Relaxed structures: La2GaAl7

One point defect at a time was put into La2GaAl7: Al vacancy (site 3 of 5); Ga interstitial. The perfect cell has 30 atoms. Its lattice was held, and the atoms relaxed.

La2GaAl7 (P4mm), relaxed in r2SCAN:
{"group": "P4mm", "cell": {"a": 4.332, "c": 11.152}, "sites": [["Al", "1a", 0, 0, 0.6151], ["Al", "1b", 0.5, 0.5, 0.1185], ["Al", "1b", 0.5, 0.5, 0.888], ["Al", "2c", 0, 0.5, 0.2541], ["Al", "2c", 0, 0.5, 0.7514], ["Ga", "1a", 0, 0, 0.3876], ["La", "1a", 0, 0, 0], ["La", "1b", 0.5, 0.5, 0.5027]]}

La2GaAl7 (P4mm), relaxed in PBEsol:
{"group": "P4mm", "cell": {"a": 4.29, "c": 11.14}, "sites": [["Al", "1a", 0, 0, 0.6134], ["Al", "1b", 0.5, 0.5, 0.1173], ["Al", "1b", 0.5, 0.5, 0.8893], ["Al", "2c", 0, 0.5, 0.2545], ["Al", "2c", 0, 0.5, 0.7513], ["Ga", "1a", 0, 0, 0.3888], ["La", "1a", 0, 0, 0.0007], ["La", "1b", 0.5, 0.5, 0.502]]}

La2GaAl7 (P4mm), relaxed in r2SCAN+D3(BJ)-ATM:
{"group": "P4mm", "cell": {"a": 4.312, "c": 11.111}, "sites": [["Al", "1a", 0, 0, 0.6148], ["Al", "1b", 0.5, 0.5, 0.1183], ["Al", "1b", 0.5, 0.5, 0.8881], ["Al", "2c", 0, 0.5, 0.2543], ["Al", "2c", 0, 0.5, 0.7513], ["Ga", "1a", 0, 0, 0.3879], ["La", "1a", 0, 0, 0], ["La", "1b", 0.5, 0.5, 0.5027]]}

A neutral Al vacancy (site 3 of 5) in La2GaAl7 (P4mm), 30-atom cell, relaxed in r2SCAN:
{"group": "Cmm2", "cell": {"a": 6.127, "b": 18.38, "c": 11.152}, "sites": [["Al", "2a", 0, 0, 0.6146], ["Al", "2b", 0, 0.5, 0.9096], ["Al", "4c", 0.25, 0.25, 0.2547], ["Al", "4c", 0.25, 0.25, 0.7523], ["Al", "4e", 0, 0.1623, 0.122], ["Al", "4e", 0, 0.1656, 0.8894], ["Al", "4e", 0, 0.3336, 0.615], ["Al", "8f", 0.2301, 0.4231, 0.2452], ["Al", "8f", 0.2438, 0.4188, 0.7547], ["Ga", "2a", 0, 0, 0.3841], ["Ga", "4e", 0, 0.335, 0.3865], ["La", "2a", 0, 0, 0.9975], ["La", "2b", 0, 0.5, 0.505], ["La", "4e", 0, 0.1656, 0.5008], ["La", "4e", 0, 0.3314, 0.0005]]}

A neutral Al vacancy (site 3 of 5) in La2GaAl7 (P4mm), 30-atom cell, relaxed in PBEsol:
{"group": "Cmm2", "cell": {"a": 6.067, "b": 18.2, "c": 11.14}, "sites": [["Al", "2a", 0, 0, 0.6139], ["Al", "2b", 0, 0.5, 0.926], ["Al", "4c", 0.25, 0.25, 0.2545], ["Al", "4c", 0.25, 0.25, 0.7511], ["Al", "4e", 0, 0.163, 0.1192], ["Al", "4e", 0, 0.1653, 0.8892], ["Al", "4e", 0, 0.3347, 0.6134], ["Al", "8f", 0.2301, 0.4234, 0.2418], ["Al", "8f", 0.2393, 0.4204, 0.7576], ["Ga", "2a", 0, 0, 0.3843], ["Ga", "4e", 0, 0.3358, 0.3865], ["La", "2a", 0, 0, 0.9986], ["La", "2b", 0, 0.5, 0.5019], ["La", "4e", 0, 0.1663, 0.5008], ["La", "4e", 0, 0.3303, 0.0004]]}

A neutral Al vacancy (site 3 of 5) in La2GaAl7 (P4mm), 30-atom cell, relaxed in r2SCAN+D3(BJ)-ATM:
{"group": "Cmm2", "cell": {"a": 6.098, "b": 18.295, "c": 11.111}, "sites": [["Al", "2a", 0, 0, 0.6146], ["Al", "2b", 0, 0.5, 0.9112], ["Al", "4c", 0.25, 0.25, 0.2546], ["Al", "4c", 0.25, 0.25, 0.7521], ["Al", "4e", 0, 0.1623, 0.1217], ["Al", "4e", 0, 0.1657, 0.8893], ["Al", "4e", 0, 0.3337, 0.6147], ["Al", "8f", 0.2303, 0.4232, 0.2449], ["Al", "8f", 0.2432, 0.4189, 0.7549], ["Ga", "2a", 0, 0, 0.3844], ["Ga", "4e", 0, 0.3351, 0.3864], ["La", "2a", 0, 0, 0.9977], ["La", "2b", 0, 0.5, 0.5046], ["La", "4e", 0, 0.1657, 0.5008], ["La", "4e", 0, 0.3313, 0.0006]]}

A neutral Ga interstitial in La2GaAl7 (P4mm), 30-atom cell, relaxed in r2SCAN:
{"group": "Cmm2", "cell": {"a": 6.127, "b": 18.38, "c": 11.152}, "sites": [["Al", "2a", 0, 0, 0.6096], ["Al", "2b", 0, 0.5, 0.1314], ["Al", "2b", 0, 0.5, 0.8897], ["Al", "4c", 0.25, 0.25, 0.2555], ["Al", "4c", 0.25, 0.25, 0.7589], ["Al", "4e", 0, 0.1592, 0.8882], ["Al", "4e", 0, 0.168, 0.122], ["Al", "4e", 0, 0.3245, 0.6098], ["Al", "8f", 0.225, 0.4096, 0.741], ["Al", "8f", 0.2388, 0.4095, 0.2639], ["Ga", "2a", 0, 0, 0.383], ["Ga", "2a", 0, 0, 0.8336], ["Ga", "4e", 0, 0.328, 0.391], ["La", "2a", 0, 0, 0.0769], ["La", "2b", 0, 0.5, 0.5017], ["La", "4e", 0, 0.1657, 0.5026], ["La", "4e", 0, 0.3329, 0.0025]]}

A neutral Ga interstitial in La2GaAl7 (P4mm), 30-atom cell, relaxed in PBEsol:
{"group": "Cmm2", "cell": {"a": 6.067, "b": 18.2, "c": 11.14}, "sites": [["Al", "2a", 0, 0, 0.6089], ["Al", "2b", 0, 0.5, 0.1291], ["Al", "2b", 0, 0.5, 0.8906], ["Al", "4c", 0.25, 0.25, 0.256], ["Al", "4c", 0.25, 0.25, 0.7617], ["Al", "4e", 0, 0.1573, 0.8905], ["Al", "4e", 0, 0.1679, 0.1213], ["Al", "4e", 0, 0.3227, 0.6087], ["Al", "8f", 0.2256, 0.4094, 0.7386], ["Al", "8f", 0.2392, 0.4102, 0.2643], ["Ga", "2a", 0, 0, 0.384], ["Ga", "2a", 0, 0, 0.835], ["Ga", "4e", 0, 0.3282, 0.3919], ["La", "2a", 0, 0, 0.0774], ["La", "2b", 0, 0.5, 0.5014], ["La", "4e", 0, 0.1652, 0.5011], ["La", "4e", 0, 0.3329, 0.0034]]}

A neutral Ga interstitial in La2GaAl7 (P4mm), 30-atom cell, relaxed in r2SCAN+D3(BJ)-ATM:
{"group": "Cmm2", "cell": {"a": 6.098, "b": 18.295, "c": 11.111}, "sites": [["Al", "2a", 0, 0, 0.6096], ["Al", "2b", 0, 0.5, 0.1307], ["Al", "2b", 0, 0.5, 0.8895], ["Al", "4c", 0.25, 0.25, 0.2555], ["Al", "4c", 0.25, 0.25, 0.7594], ["Al", "4e", 0, 0.1591, 0.8887], ["Al", "4e", 0, 0.1679, 0.122], ["Al", "4e", 0, 0.3242, 0.6096], ["Al", "8f", 0.2251, 0.4093, 0.7409], ["Al", "8f", 0.2391, 0.4099, 0.264], ["Ga", "2a", 0, 0, 0.3832], ["Ga", "2a", 0, 0, 0.8331], ["Ga", "4e", 0, 0.3282, 0.391], ["La", "2a", 0, 0, 0.0759], ["La", "2b", 0, 0.5, 0.5025], ["La", "4e", 0, 0.1656, 0.5025], ["La", "4e", 0, 0.3328, 0.0028]]}
